Relaxed crystal structures

CdBeO2 (P4/nmm), relaxed in r2SCAN:
{"group": "P4/nmm", "origin": 2, "cell": {"a": 3.178, "c": 8.761}, "sites": [["Cd", "2c", 0.25, 0.25, 0.363], ["Be", "2a", 0.75, 0.25, 0], ["O", "2c", 0.25, 0.25, 0.0607], ["O", "2c", 0.25, 0.25, 0.6445]]}

CdBeO2 (Pna21), relaxed in r2SCAN:
{"group": "Pna2_1", "cell": {"a": 5.224, "b": 6.414, "c": 5.014}, "sites": [["Be", "4a", 0.0632, 0.1252, 0], ["Cd", "4a", 0.4092, 0.1222, 0.493], ["O", "4a", 0.0272, 0.0759, 0.3212], ["O", "4a", 0.3749, 0.1711, 0.9312]]}

CdBeO2 (P41212), relaxed in r2SCAN:
{"group": "P4_12_12", "cell": {"a": 5.129, "c": 6.486}, "sites": [["Be", "4a", 0.194, 0.194, 0], ["Cd", "4a", 0.8013, 0.8013, 0], ["O", "8b", 0.3739, 0.2678, 0.7993]]}

CdBeO2 (P-421m), relaxed in r2SCAN:
{"group": "P-42_1m", "cell": {"a": 4.75, "c": 14.584}, "sites": [["Be", "4e", 0.1713, 0.6713, 0.0441], ["O", "4e", 0.3214, 0.8214, 0.1271], ["Cd", "4e", 0.2294, 0.7294, 0.2662], ["O", "4e", 0.2461, 0.7461, 0.4227], ["Cd", "4e", 0.2438, 0.7438, 0.5822], ["O", "4e", 0.245, 0.745, 0.7472], ["Be", "4e", 0.1657, 0.6657, 0.8647], ["O", "4e", 0.3153, 0.8153, 0.9508]]}

CdBeO2 (P-421m), relaxed in r2SCAN:
{"group": "P-42_1m", "cell": {"a": 4.685, "c": 36.987}, "sites": [["O", "4e", 0.3128, 0.8128, 0.0179], ["Be", "4e", 0.1731, 0.6731, 0.0539], ["O", "4e", 0.3125, 0.8125, 0.0896], ["Be", "4e", 0.1719, 0.6719, 0.1258], ["O", "4e", 0.319, 0.819, 0.1591], ["Cd", "4e", 0.2327, 0.7327, 0.2146], ["O", "4e", 0.2476, 0.7476, 0.277], ["Cd", "4e", 0.2491, 0.7491, 0.3405], ["O", "4e", 0.2498, 0.7498, 0.4042], ["Cd", "4e", 0.2499, 0.7499, 0.4681], ["O", "4e", 0.2499, 0.7499, 0.532], ["Cd", "4e", 0.2498, 0.7498, 0.5959], ["O", "4e", 0.2492, 0.7492, 0.6601], ["Cd", "4e", 0.2462, 0.7462, 0.7243], ["O", "4e", 0.2451, 0.7451, 0.7911], ["Be", "4e", 0.1661, 0.6661, 0.8384], ["O", "4e", 0.314, 0.814, 0.8731], ["Be", "4e", 0.1727, 0.6727, 0.9098], ["O", "4e", 0.3128, 0.8128, 0.9458], ["Be", "4e", 0.1731, 0.6731, 0.9819]]}

CdBeO2 (Pca21), relaxed in r2SCAN:
{"group": "Pca2_1", "cell": {"a": 4.733, "b": 37.269, "c": 4.537}, "sites": [["Be", "4a", 0.9166, 0.018, -0.011], ["O", "4a", 0.9149, 0.0177, 0.3654], ["Be", "4a", 0.0831, 0.0535, 0.4888], ["O", "4a", 0.0853, 0.0538, 0.8654], ["Be", "4a", 0.9168, 0.0895, -0.011], ["O", "4a", 0.9147, 0.0889, 0.3655], ["Be", "4a", 0.0828, 0.125, 0.4889], ["O", "4a", 0.0897, 0.1262, 0.8635], ["Be", "4a", 0.9077, 0.1601, 0], ["O", "4a", 0.901, 0.1575, 0.3547], ["Cd", "4a", 0.0159, 0.2125, 0.4597], ["O", "4a", 1, 0.2079, 0.9499], ["Cd", "4a", -0.0029, 0.2746, 0.9541], ["O", "4a", 0.0015, 0.2756, 0.4536], ["Cd", "4a", 0.0006, 0.3395, 0.4537], ["O", "4a", -0.0005, 0.3391, 0.9536], ["Cd", "4a", -0.0002, 0.4036, 0.9536], ["O", "4a", 0.0002, 0.4036, 0.4536], ["Cd", "4a", 0.0001, 0.4679, 0.4536], ["O", "4a", -0.0001, 0.4678, 0.9536]]}

CdBeO2 (Pbca), relaxed in r2SCAN:
{"group": "Pbca", "cell": {"a": 4.826, "b": 9.686, "c": 13.823}, "sites": [["Cd", "8c", 0.7624, 0.0185, 0.0614], ["Cd", "8c", 0.7805, 0.2724, 0.1879], ["Be", "8c", 0.2855, 0.0132, 0.1925], ["Be", "8c", 0.2579, 0.2643, 0.0666], ["O", "8c", 0.5247, 0.3185, -0.0006], ["O", "8c", 0.1001, 0.4039, 0.1081], ["O", "8c", 0.954, 0.9828, 0.2073], ["O", "8c", 0.3629, 0.1745, 0.1611]]}

CdBeO2 (P21/c), relaxed in r2SCAN:
{"group": "P2_1/c", "cell": {"a": 29.368, "b": 4.743, "c": 4.646, "beta": 90.67}, "sites": [["Cd", "4e", 0.0402, 0.0003, 0.2528], ["Cd", "4e", 0.1203, 0.5008, 0.2585], ["Cd", "4e", 0.2015, 0.0033, 0.2649], ["Cd", "4e", 0.2792, 0.5167, 0.2767], ["Be", "4e", 0.344, 0.0901, 0.3166], ["Be", "4e", 0.3865, 0.5849, 0.3146], ["Be", "4e", 0.4336, 0.0859, 0.1658], ["Be", "4e", 0.4763, 0.5857, 0.1701], ["O", "4e", 0.0401, 0.5002, 0.2528], ["O", "4e", 0.1208, 0.0006, 0.2584], ["O", "4e", 0.2002, 0.5015, 0.2639], ["O", "4e", 0.2843, 0.5015, 0.7639], ["O", "4e", 0.3482, 0.1058, 0.6646], ["O", "4e", 0.3844, 0.6005, 0.6776], ["O", "4e", 0.4348, 0.0968, 0.8045], ["O", "4e", 0.4754, 0.5963, 0.806]]}

CdBeO2 (Pca21), no spin, relaxed in r2SCAN:
{"group": "Pca2_1", "cell": {"a": 4.73, "b": 36.788, "c": 4.644}, "sites": [["Cd", "4a", 0.0001, 0.0321, -0.0004], ["Cd", "4a", 0.0002, 0.9036, -0.0004], ["Cd", "4a", 0.0007, 0.1604, -0.0004], ["Cd", "4a", 0.0031, 0.7747, 0], ["Cd", "4a", 0.0162, 0.2875, 0.0062], ["Be", "4a", 0.0861, 0.5169, 0.0419], ["Be", "4a", 0.0857, 0.445, 0.8845], ["Be", "4a", 0.086, 0.589, 0.8833], ["Be", "4a", 0.0849, 0.3733, 0.0361], ["Be", "4a", 0.0901, 0.6607, 0.0414], ["O", "4a", 0.0001, 0.9679, -0.0004], ["O", "4a", 0.0002, 0.0963, -0.0004], ["O", "4a", 0.0006, 0.8392, -0.0005], ["O", "4a", 0.0015, 0.2243, 0.9991], ["O", "4a", 0.0012, 0.2916, 0.4932], ["O", "4a", 0.0955, 0.5165, 0.4062], ["O", "4a", 0.0959, 0.4445, 0.52], ["O", "4a", 0.0964, 0.5881, 0.5217], ["O", "4a", 0.1001, 0.3717, 0.3994], ["O", "4a", 0.1053, 0.6574, 0.389]]}
